Relaxed structures: P-4m2 AlInP2(100) [zincblende (110)] on Cmc21 Ag2GeS3(100)

6 cells of AlInP2(100) on 3 of Ag2GeS3(100), with [011] along [010]; the film is strained by +0.6% and −1.8% in the plane and +0.5% along its normal. The learned potential PET-MAD placed the film on the substrate, for up to three pairs of terminations. DFT then relaxed up to 6 Å on each side of the interface, with the rest of the substrate held and the rest of the film rigid, and the same atoms of each slab alone.

The interface (48 Ag, 30 Al, 24 Ge, 30 In, 60 P and 72 S atoms), relaxed in r2SCAN+rVV10:
264
Lattice="0 6.995 0 -19.2909 0 0 0 0 56" pbc="T T F"
S -18.557 2.043 7.281
S -12.127 2.043 7.281
S -5.697 2.043 7.281
S -15.347 4.957 7.276
S -8.917 4.957 7.276
S -2.487 4.957 7.276
Ag -16.274 2.766 7.929
Ag -9.844 2.766 7.929
Ag -3.414 2.766 7.929
Ag -13.068 4.227 7.925
Ag -6.638 4.227 7.925
Ag -0.207 4.227 7.925
S -14.976 0.989 9.234
S -8.545 0.989 9.234
S -2.115 0.989 9.234
Ge -19.08 1.108 9.162
Ge -12.649 1.108 9.162
Ge -6.219 1.108 9.162
Ge -15.867 5.888 9.16
Ge -9.436 5.888 9.16
Ge -3.006 5.888 9.16
S -18.192 6.005 9.227
S -11.761 6.005 9.227
S -5.331 6.005 9.227
S -18.546 2.107 11.029
S -12.116 2.107 11.029
S -5.685 2.107 11.029
Ag -16.073 2.52 11.01
Ag -9.642 2.52 11.01
Ag -3.212 2.52 11.01
Ag -19.284 4.477 11.012
Ag -12.854 4.477 11.012
Ag -6.423 4.477 11.012
S -15.329 4.892 11.027
S -8.899 4.892 11.027
S -2.469 4.892 11.027
Ag -12.869 1.037 13.241
Ag -6.439 1.037 13.241
Ag -0.008 1.037 13.241
S -15.361 1.36 13.197
S -8.93 1.36 13.197
S -2.5 1.36 13.197
S -18.576 5.635 13.197
S -12.146 5.635 13.197
S -5.715 5.635 13.197
Ag -16.084 5.958 13.241
Ag -9.654 5.958 13.241
Ag -3.224 5.958 13.241
Ge -15.894 2.377 15.043
Ge -9.464 2.377 15.043
Ge -3.034 2.377 15.043
S -18.231 2.51 15.043
S -11.8 2.51 15.043
S -5.37 2.51 15.043
S -15.016 4.485 15.043
S -8.585 4.485 15.043
S -2.155 4.485 15.043
Ge -19.109 4.618 15.043
Ge -12.679 4.618 15.043
Ge -6.249 4.618 15.043
Ag -12.869 1.037 16.845
Ag -6.439 1.037 16.845
Ag -0.008 1.037 16.845
Ag -16.084 5.958 16.845
Ag -9.654 5.958 16.845
Ag -3.224 5.958 16.845
S -15.361 1.36 16.889
S -8.93 1.36 16.889
S -2.5 1.36 16.889
S -18.576 5.635 16.889
S -12.146 5.635 16.889
S -5.715 5.635 16.889
S -18.576 2.138 19.052
S -12.146 2.138 19.052
S -5.715 2.138 19.052
Ag -16.084 2.46 19.096
Ag -9.654 2.46 19.096
Ag -3.224 2.46 19.096
Ag -12.869 4.535 19.096
Ag -6.439 4.535 19.096
Ag -0.008 4.535 19.096
S -15.361 4.857 19.052
S -8.93 4.857 19.052
S -2.5 4.857 19.052
S -15.016 0.988 20.898
S -8.585 0.988 20.898
S -2.155 0.988 20.898
Ge -19.109 1.121 20.898
Ge -12.679 1.121 20.898
Ge -6.249 1.121 20.898
Ge -15.894 5.875 20.898
Ge -9.464 5.875 20.898
Ge -3.034 5.875 20.898
S -18.231 6.007 20.898
S -11.8 6.007 20.898
S -5.37 6.007 20.898
S -18.576 2.138 22.744
S -12.146 2.138 22.744
S -5.715 2.138 22.744
Ag -16.084 2.46 22.7
Ag -9.654 2.46 22.7
Ag -3.224 2.46 22.7
Ag -12.869 4.535 22.7
Ag -6.439 4.535 22.7
Ag -0.008 4.535 22.7
S -15.361 4.857 22.744
S -8.93 4.857 22.744
S -2.5 4.857 22.744
Ag -6.372 0.12 24.198
Ag -16.565 6.55 24.416
S -2.523 1.151 24.788
Ag -3.527 5.848 24.767
S -8.593 1.353 24.909
S -18.861 5.628 24.939
S -12.222 5.781 24.878
Ag -0.007 1.089 24.961
Ag -9.823 6.194 24.961
Ag -12.86 1.123 25.086
S -15.297 1.588 25.062
S -15.396 5.037 26.144
S -5.443 2.191 26.182
S -11.541 2.879 26.214
S -5.558 5.828 26.153
S -2.222 4.21 26.517
Ge -3.163 2.103 26.649
Ge -9.51 2.353 26.629
Ge -15.954 2.958 26.636
S -18.231 2.525 26.692
S -8.585 4.431 26.823
Ge -19.223 4.537 26.787
Ge -12.973 5.247 26.978
Ge -6.341 4.019 27.115
Ag -6.156 0.395 28.058
S -2.476 0.76 28.303
Ag -10.102 5.855 28.266
S -12.092 0.357 28.484
S -8.649 1.266 28.534
Ag -15.863 5.702 28.529
S -18.498 5.654 28.573
Ag -0.026 1.095 28.69
Ag -12.435 2.879 28.658
S -15.069 2.979 28.692
Ag -3.282 4.071 28.735
S -5.706 4.089 29.218
P -5.434 0.262 30.371
P -8.583 2.342 30.406
P -11.952 4.491 30.399
Al -3.108 0.15 30.543
P -18.345 2.401 30.469
Al -12.843 6.72 30.486
P -15.172 6.894 30.466
Al -16.037 2.073 30.567
Al -19.151 4.602 30.594
P -2.157 4.982 30.608
Al -6.2 2.405 30.705
Al -9.731 4.402 30.801
In -9.581 1.018 32.444
In -6.206 5.938 32.386
P -12.057 0.866 32.465
In -19.112 1.165 32.502
P -2.344 1.178 32.531
P -15.229 3.266 32.495
In -12.724 3.301 32.522
In -3.013 3.61 32.526
P -8.724 5.63 32.502
P -18.41 5.72 32.547
In -15.906 5.708 32.52
P -5.538 3.513 32.636
P -8.666 2.355 34.436
P -15.07 0.037 34.522
Al -3.074 0.035 34.499
P -5.447 0.11 34.503
Al -15.927 2.267 34.531
Al -6.293 2.326 34.539
P -18.287 2.416 34.542
Al -19.141 4.644 34.525
Al -9.506 4.59 34.541
P -11.859 4.677 34.488
Al -12.721 6.906 34.54
P -2.209 4.811 34.577
P -11.996 1.026 36.531
P -2.351 1.026 36.531
In -19.13 1.125 36.531
In -9.484 1.125 36.531
P -15.211 3.357 36.531
P -5.566 3.357 36.531
In -12.699 3.456 36.531
In -3.054 3.456 36.531
P -18.427 5.689 36.531
P -8.781 5.689 36.531
In -15.915 5.788 36.531
In -6.269 5.788 36.531
P -15.064 0.069 38.541
P -5.419 0.069 38.541
Al -15.922 2.293 38.541
Al -6.277 2.293 38.541
P -18.279 2.401 38.541
P -8.634 2.401 38.541
Al -19.137 4.625 38.541
Al -9.492 4.625 38.541
P -11.849 4.732 38.541
P -2.204 4.732 38.541
Al -12.707 6.957 38.541
Al -3.061 6.957 38.541
P -11.996 1.026 40.55
P -2.351 1.026 40.55
In -19.13 1.125 40.55
In -9.484 1.125 40.55
P -15.211 3.357 40.55
P -5.566 3.357 40.55
In -12.699 3.456 40.55
In -3.054 3.456 40.55
P -18.427 5.689 40.55
P -8.781 5.689 40.55
In -15.915 5.788 40.55
In -6.269 5.788 40.55
P -15.064 0.069 42.56
P -5.419 0.069 42.56
Al -15.922 2.293 42.56
Al -6.277 2.293 42.56
P -18.279 2.401 42.56
P -8.634 2.401 42.56
Al -19.137 4.625 42.56
Al -9.492 4.625 42.56
P -11.849 4.732 42.56
P -2.204 4.732 42.56
Al -12.707 6.957 42.56
Al -3.061 6.957 42.56
In -19.128 1.099 44.535
In -9.483 1.099 44.535
In -12.698 3.431 44.535
In -3.053 3.431 44.535
In -15.913 5.763 44.535
In -6.268 5.763 44.535
P -12.003 0.989 44.584
P -2.358 0.989 44.584
P -15.218 3.321 44.584
P -5.573 3.321 44.584
P -18.434 5.652 44.584
P -8.788 5.652 44.584
P -15.079 0.049 46.581
P -5.433 0.049 46.581
Al -15.935 2.274 46.635
Al -6.29 2.274 46.635
P -18.294 2.38 46.581
P -8.649 2.38 46.581
Al -19.151 4.605 46.635
Al -9.505 4.605 46.635
P -11.864 4.712 46.581
P -2.218 4.712 46.581
Al -12.72 6.937 46.635
Al -3.075 6.937 46.635
In -9.712 0.766 48.151
In -0.066 0.766 48.151
In -12.927 3.097 48.151
In -3.282 3.097 48.151
In -16.142 5.429 48.151
In -6.497 5.429 48.151
P -12.104 0.846 48.737
P -2.459 0.846 48.737
P -15.319 3.177 48.737
P -5.674 3.177 48.737
P -18.534 5.509 48.737
P -8.889 5.509 48.737

The strained slab of P-4m2 AlInP2(100) [zincblende (110)] alone (30 Al, 30 In and 60 P atoms), relaxed in r2SCAN+rVV10:
120
Lattice="0 6.995 0 -19.2909 0 0 0 0 32" pbc="T T F"
P -18.366 2.313 6.76
P -8.719 2.313 6.76
P -11.934 4.645 6.761
P -2.289 4.646 6.761
P -15.149 6.977 6.761
P -5.505 6.977 6.761
Al -16.158 1.985 7.44
Al -6.513 1.986 7.442
Al -9.726 4.318 7.441
Al -0.081 4.318 7.44
Al -12.941 6.649 7.441
Al -3.298 6.65 7.441
In -19.134 1.136 8.9
In -9.488 1.136 8.901
In -12.703 3.467 8.9
In -3.058 3.469 8.9
In -15.918 5.799 8.9
In -6.273 5.799 8.9
P -11.997 1.038 9.072
P -2.352 1.038 9.071
P -15.212 3.368 9.071
P -5.567 3.37 9.071
P -18.427 5.701 9.071
P -8.782 5.701 9.071
P -15.101 0.048 10.996
P -5.455 0.048 10.996
P -18.315 2.378 10.996
P -8.671 2.38 10.997
P -11.886 4.711 10.996
P -2.24 4.711 10.996
Al -15.951 2.276 11.054
Al -6.306 2.278 11.053
Al -19.166 4.608 11.054
Al -9.521 4.61 11.054
Al -12.737 6.942 11.055
Al -3.09 6.941 11.053
P -12.011 1.021 13.034
P -2.365 1.021 13.034
In -19.144 1.12 13.034
In -9.499 1.12 13.034
P -15.226 3.353 13.034
P -5.581 3.353 13.034
In -12.714 3.452 13.034
In -3.068 3.452 13.034
P -18.441 5.684 13.034
P -8.796 5.684 13.034
In -15.929 5.783 13.034
In -6.284 5.783 13.034
P -15.079 0.064 15.044
P -5.433 0.064 15.044
Al -15.937 2.289 15.044
Al -6.291 2.289 15.044
P -18.294 2.396 15.044
P -8.648 2.396 15.044
Al -19.152 4.62 15.044
Al -9.506 4.62 15.044
P -11.864 4.728 15.044
P -2.218 4.728 15.044
Al -12.722 6.952 15.044
Al -3.076 6.952 15.044
P -12.011 1.021 17.053
P -2.365 1.021 17.053
In -19.144 1.12 17.054
In -9.499 1.12 17.054
P -15.226 3.353 17.053
P -5.581 3.353 17.053
In -12.714 3.452 17.054
In -3.068 3.452 17.054
P -18.441 5.684 17.053
P -8.796 5.684 17.053
In -15.929 5.783 17.054
In -6.284 5.783 17.054
P -15.079 0.064 19.063
P -5.433 0.064 19.063
Al -15.937 2.289 19.063
Al -6.291 2.289 19.063
P -18.294 2.396 19.063
P -8.648 2.396 19.063
Al -19.152 4.62 19.063
Al -9.506 4.62 19.063
P -11.864 4.728 19.063
P -2.218 4.728 19.063
Al -12.722 6.952 19.063
Al -3.076 6.952 19.063
In -19.143 1.095 21.038
In -9.498 1.095 21.038
In -12.713 3.426 21.038
In -3.067 3.426 21.038
In -15.928 5.758 21.038
In -6.282 5.758 21.038
P -12.018 0.985 21.087
P -2.373 0.985 21.087
P -15.233 3.316 21.087
P -5.588 3.316 21.087
P -18.448 5.648 21.087
P -8.803 5.648 21.087
P -15.093 0.044 23.084
P -5.448 0.044 23.084
Al -15.95 2.269 23.138
Al -6.304 2.269 23.138
P -18.309 2.376 23.084
P -8.663 2.376 23.084
Al -19.165 4.601 23.138
Al -9.52 4.601 23.138
P -11.878 4.707 23.084
P -2.233 4.707 23.084
Al -12.735 6.932 23.138
Al -3.089 6.932 23.138
In -9.726 0.761 24.654
In -0.081 0.761 24.654
In -12.942 3.093 24.654
In -3.296 3.093 24.654
In -16.157 5.424 24.654
In -6.511 5.424 24.654
P -12.119 0.841 25.24
P -2.473 0.841 25.24
P -15.334 3.173 25.24
P -5.688 3.173 25.24
P -18.549 5.504 25.24
P -8.904 5.504 25.24

The interface (48 Ag, 30 Al, 24 Ge, 30 In, 60 P and 72 S atoms), relaxed in r2SCAN+rVV10:
264
Lattice="0 6.995 0 -19.2909 0 0 0 0 56" pbc="T T F"
S -15.347 4.957 7.045
S -8.917 4.957 7.045
S -2.487 4.957 7.045
S -18.557 2.043 7.05
S -12.127 2.043 7.05
S -5.697 2.043 7.05
Ag -16.274 2.766 7.698
Ag -9.844 2.766 7.698
Ag -3.414 2.766 7.698
Ag -13.068 4.227 7.694
Ag -6.638 4.227 7.694
Ag -0.207 4.227 7.694
Ge -19.08 1.108 8.931
Ge -12.649 1.108 8.931
Ge -6.219 1.108 8.931
Ge -15.867 5.888 8.929
Ge -9.436 5.888 8.929
Ge -3.006 5.888 8.929
S -14.976 0.989 9.003
S -8.545 0.989 9.003
S -2.115 0.989 9.003
S -18.192 6.005 8.996
S -11.761 6.005 8.996
S -5.331 6.005 8.996
S -18.546 2.107 10.798
S -12.116 2.107 10.798
S -5.685 2.107 10.798
Ag -16.073 2.52 10.779
Ag -9.642 2.52 10.779
Ag -3.212 2.52 10.779
Ag -19.284 4.477 10.781
Ag -12.854 4.477 10.781
Ag -6.423 4.477 10.781
S -15.329 4.892 10.796
S -8.899 4.892 10.796
S -2.469 4.892 10.796
Ag -12.869 1.037 13.01
Ag -6.439 1.037 13.01
Ag -0.008 1.037 13.01
S -15.361 1.36 12.966
S -8.93 1.36 12.966
S -2.5 1.36 12.966
S -18.576 5.635 12.966
S -12.146 5.635 12.966
S -5.715 5.635 12.966
Ag -16.084 5.958 13.01
Ag -9.654 5.958 13.01
Ag -3.224 5.958 13.01
Ge -15.894 2.377 14.812
Ge -9.464 2.377 14.812
Ge -3.034 2.377 14.812
S -18.231 2.51 14.812
S -11.8 2.51 14.812
S -5.37 2.51 14.812
S -15.016 4.485 14.812
S -8.585 4.485 14.812
S -2.155 4.485 14.812
Ge -19.109 4.618 14.812
Ge -12.679 4.618 14.812
Ge -6.249 4.618 14.812
Ag -12.869 1.037 16.614
Ag -6.439 1.037 16.614
Ag -0.008 1.037 16.614
Ag -16.084 5.958 16.614
Ag -9.654 5.958 16.614
Ag -3.224 5.958 16.614
S -15.361 1.36 16.658
S -8.93 1.36 16.658
S -2.5 1.36 16.658
S -18.576 5.635 16.658
S -12.146 5.635 16.658
S -5.715 5.635 16.658
S -18.576 2.138 18.821
S -12.146 2.138 18.821
S -5.715 2.138 18.821
S -15.361 4.857 18.821
S -8.93 4.857 18.821
S -2.5 4.857 18.821
Ag -16.084 2.46 18.865
Ag -9.654 2.46 18.865
Ag -3.224 2.46 18.865
Ag -12.869 4.535 18.865
Ag -6.439 4.535 18.865
Ag -0.008 4.535 18.865
S -15.016 0.988 20.667
S -8.585 0.988 20.667
S -2.155 0.988 20.667
Ge -19.109 1.121 20.667
Ge -12.679 1.121 20.667
Ge -6.249 1.121 20.667
Ge -15.894 5.875 20.667
Ge -9.464 5.875 20.667
Ge -3.034 5.875 20.667
S -18.231 6.007 20.667
S -11.8 6.007 20.667
S -5.37 6.007 20.667
S -18.576 2.138 22.513
S -12.146 2.138 22.513
S -5.715 2.138 22.513
Ag -16.084 2.46 22.468
Ag -9.654 2.46 22.468
Ag -3.224 2.46 22.468
Ag -12.869 4.535 22.468
Ag -6.439 4.535 22.468
Ag -0.008 4.535 22.468
S -15.361 4.857 22.513
S -8.93 4.857 22.513
S -2.5 4.857 22.513
S -18.455 5.783 24.444
Ag -12.999 0.631 24.466
Ag -3.334 6.344 24.457
S -15.451 1.232 24.551
S -8.75 1.272 24.591
S -2.345 1.637 24.743
S -5.763 5.671 24.712
Ag -15.94 5.76 24.822
Ag -9.586 5.934 24.774
Ag -19.139 1.22 24.916
Ag -6.216 1.159 24.856
S -12.025 5.332 24.895
S -11.706 2.01 26.372
Ge -19.004 4.94 26.359
S -2.129 4.98 26.366
Ge -15.882 2.126 26.49
Ge -9.357 2.147 26.483
Ge -2.901 2.86 26.458
S -14.94 4.188 26.517
S -8.524 4.321 26.534
S -5.214 2.642 26.626
Ge -12.623 4.092 26.601
Ge -6.186 4.698 26.613
S -18.183 2.752 26.748
Ag -16.276 5.837 27.825
S -18.648 6.484 27.832
S -15.033 0.936 28.088
S -8.743 0.857 28.148
Ag -12.536 0.499 28.306
S -2.056 2.07 28.323
S -5.419 5.917 28.319
S -12.185 4.781 28.632
Ag -2.777 6.015 28.591
Ag -6.338 1.358 28.742
Ag -9.719 4.703 28.684
Ag -0.162 3.459 29.149
P -5.527 2.639 30.63
P -15.203 2.785 30.565
P -2.378 0.091 30.74
In -9.427 0.636 30.729
P -11.899 0.696 30.674
In -3.065 2.515 30.739
In -6.187 5.049 30.676
In -12.743 3.047 30.756
P -18.355 4.861 30.779
P -8.654 5.235 30.753
In -19.225 0.166 30.941
In -15.906 5.036 31.086
P -18.179 1.727 32.63
Al -15.8 1.865 32.633
P -2.141 3.973 32.638
P -5.333 6.439 32.637
Al -12.561 6.574 32.644
Al -6.149 1.708 32.687
P -8.503 1.947 32.665
Al -9.371 4.173 32.701
P -11.734 4.344 32.653
P -14.934 6.643 32.681
Al -19.076 3.924 32.782
Al -2.994 6.197 32.788
In -12.586 2.965 34.634
P -2.225 0.373 34.708
In -19.002 0.5 34.706
P -11.892 0.523 34.715
In -9.376 0.604 34.652
P -15.107 2.808 34.705
P -5.461 2.758 34.709
In -2.955 2.802 34.724
P -18.302 5.062 34.713
In -15.781 5.246 34.675
P -8.682 5.158 34.737
In -6.173 5.199 34.685
Al -15.826 1.718 36.706
Al -6.18 1.718 36.706
P -18.183 1.825 36.706
P -8.538 1.825 36.706
Al -19.041 4.05 36.706
Al -9.396 4.05 36.706
P -11.753 4.157 36.706
P -2.107 4.157 36.706
Al -12.611 6.381 36.706
Al -2.965 6.381 36.706
P -14.968 6.489 36.706
P -5.322 6.489 36.706
In -19.033 0.549 38.716
P -11.9 0.45 38.715
In -9.388 0.549 38.716
P -2.255 0.45 38.715
P -15.115 2.782 38.715
P -5.47 2.782 38.715
In -12.603 2.881 38.716
In -2.958 2.881 38.716
P -18.33 5.113 38.715
P -8.685 5.113 38.715
In -15.818 5.213 38.716
In -6.173 5.213 38.716
Al -15.826 1.718 40.726
Al -6.18 1.718 40.726
P -18.183 1.825 40.725
P -8.538 1.825 40.725
Al -19.041 4.05 40.726
Al -9.396 4.05 40.726
P -11.753 4.157 40.725
P -2.107 4.157 40.725
Al -12.611 6.381 40.726
Al -2.965 6.381 40.726
P -14.968 6.489 40.725
P -5.322 6.489 40.725
In -19.033 0.549 42.735
P -11.9 0.45 42.735
In -9.388 0.549 42.735
P -2.255 0.45 42.735
P -15.115 2.782 42.735
P -5.47 2.782 42.735
In -12.603 2.881 42.735
In -2.958 2.881 42.735
P -18.33 5.113 42.735
P -8.685 5.113 42.735
In -15.818 5.213 42.735
In -6.173 5.213 42.735
Al -15.839 1.709 44.715
Al -6.194 1.709 44.715
Al -19.055 4.04 44.715
Al -9.409 4.04 44.715
Al -12.624 6.372 44.715
Al -2.979 6.372 44.715
P -18.204 1.81 44.773
P -8.558 1.81 44.773
P -11.774 4.141 44.773
P -2.128 4.141 44.773
P -14.989 6.473 44.773
P -5.343 6.473 44.773
P -11.885 0.468 46.699
P -2.239 0.468 46.699
P -15.1 2.8 46.699
P -5.455 2.8 46.699
P -18.315 5.131 46.699
P -8.67 5.131 46.699
In -19.022 0.566 46.869
In -9.376 0.566 46.869
In -12.592 2.897 46.869
In -2.946 2.897 46.869
In -15.807 5.229 46.869
In -6.161 5.229 46.869
Al -16.044 1.417 48.331
Al -6.399 1.417 48.331
Al -19.259 3.749 48.331
Al -9.614 3.749 48.331
Al -12.829 6.081 48.331
Al -3.183 6.081 48.331
P -18.251 1.747 49.01
P -8.605 1.747 49.01
P -11.821 4.079 49.01
P -2.175 4.079 49.01
P -15.036 6.41 49.01
P -5.39 6.41 49.01

The strained slab of P-4m2 AlInP2(100) [zincblende (110)] alone (30 Al, 30 In and 60 P atoms), relaxed in r2SCAN+rVV10:
120
Lattice="0 6.995 0 -19.2909 0 0 0 0 32" pbc="T T F"
P -11.995 0.263 6.758
P -2.35 0.263 6.758
P -15.21 2.595 6.758
P -5.565 2.595 6.758
P -18.425 4.927 6.758
P -8.78 4.927 6.758
In -19.242 0.194 7.327
In -9.596 0.194 7.327
In -12.812 2.525 7.327
In -3.166 2.525 7.327
In -16.027 4.857 7.327
In -6.381 4.857 7.327
Al -15.822 1.705 8.857
Al -6.176 1.705 8.858
P -18.186 1.806 8.911
P -8.54 1.806 8.911
Al -19.037 4.036 8.858
Al -9.391 4.036 8.858
P -11.755 4.138 8.911
P -2.11 4.137 8.911
Al -12.606 6.368 8.858
Al -2.961 6.368 8.858
P -14.97 6.469 8.911
P -5.325 6.469 8.911
P -11.898 0.404 10.914
P -2.252 0.404 10.914
In -19.024 0.515 10.946
In -9.379 0.515 10.946
P -15.113 2.736 10.914
P -5.468 2.736 10.914
In -12.594 2.847 10.946
In -2.949 2.847 10.946
P -18.328 5.067 10.914
P -8.683 5.067 10.914
In -15.809 5.179 10.946
In -6.164 5.179 10.946
Al -15.82 1.703 12.937
Al -6.175 1.703 12.937
P -18.177 1.81 12.936
P -8.532 1.81 12.936
Al -19.035 4.035 12.937
Al -9.39 4.035 12.937
P -11.747 4.142 12.936
P -2.102 4.142 12.936
Al -12.605 6.366 12.937
Al -2.959 6.366 12.937
P -14.962 6.474 12.936
P -5.317 6.474 12.936
P -11.894 0.435 14.946
P -2.249 0.435 14.946
In -19.028 0.534 14.946
In -9.382 0.534 14.946
P -15.11 2.767 14.946
P -5.464 2.767 14.946
In -12.597 2.866 14.946
In -2.952 2.866 14.946
P -18.325 5.098 14.946
P -8.679 5.098 14.946
In -15.812 5.198 14.946
In -6.167 5.198 14.946
Al -15.82 1.703 16.956
Al -6.175 1.703 16.956
P -18.177 1.81 16.956
P -8.532 1.81 16.956
Al -19.035 4.035 16.956
Al -9.39 4.035 16.956
P -11.747 4.142 16.956
P -2.102 4.142 16.956
Al -12.605 6.366 16.956
Al -2.959 6.366 16.956
P -14.962 6.474 16.956
P -5.317 6.474 16.956
P -11.894 0.435 18.965
P -2.249 0.435 18.965
In -19.028 0.534 18.966
In -9.382 0.534 18.966
P -15.11 2.767 18.965
P -5.464 2.767 18.965
In -12.597 2.866 18.966
In -2.952 2.866 18.966
P -18.325 5.098 18.965
P -8.679 5.098 18.965
In -15.812 5.198 18.966
In -6.167 5.198 18.966
Al -15.834 1.694 20.946
Al -6.188 1.694 20.946
Al -19.049 4.025 20.946
Al -9.403 4.025 20.946
Al -12.618 6.357 20.946
Al -2.973 6.357 20.946
P -18.198 1.795 21.003
P -8.553 1.795 21.003
P -11.768 4.126 21.003
P -2.122 4.126 21.003
P -14.983 6.458 21.003
P -5.337 6.458 21.003
P -11.879 0.453 22.929
P -2.234 0.453 22.929
P -15.094 2.784 22.929
P -5.449 2.784 22.929
P -18.309 5.116 22.929
P -8.664 5.116 22.929
In -19.016 0.551 23.1
In -9.371 0.551 23.1
In -12.586 2.882 23.1
In -2.94 2.882 23.1
In -15.801 5.214 23.1
In -6.155 5.214 23.1
Al -16.038 1.403 24.561
Al -6.393 1.403 24.561
Al -19.253 3.734 24.561
Al -9.608 3.734 24.561
Al -12.823 6.066 24.561
Al -3.178 6.066 24.561
P -18.245 1.732 25.241
P -8.6 1.732 25.241
P -11.815 4.064 25.241
P -2.169 4.064 25.241
P -15.03 6.395 25.241
P -5.385 6.395 25.241
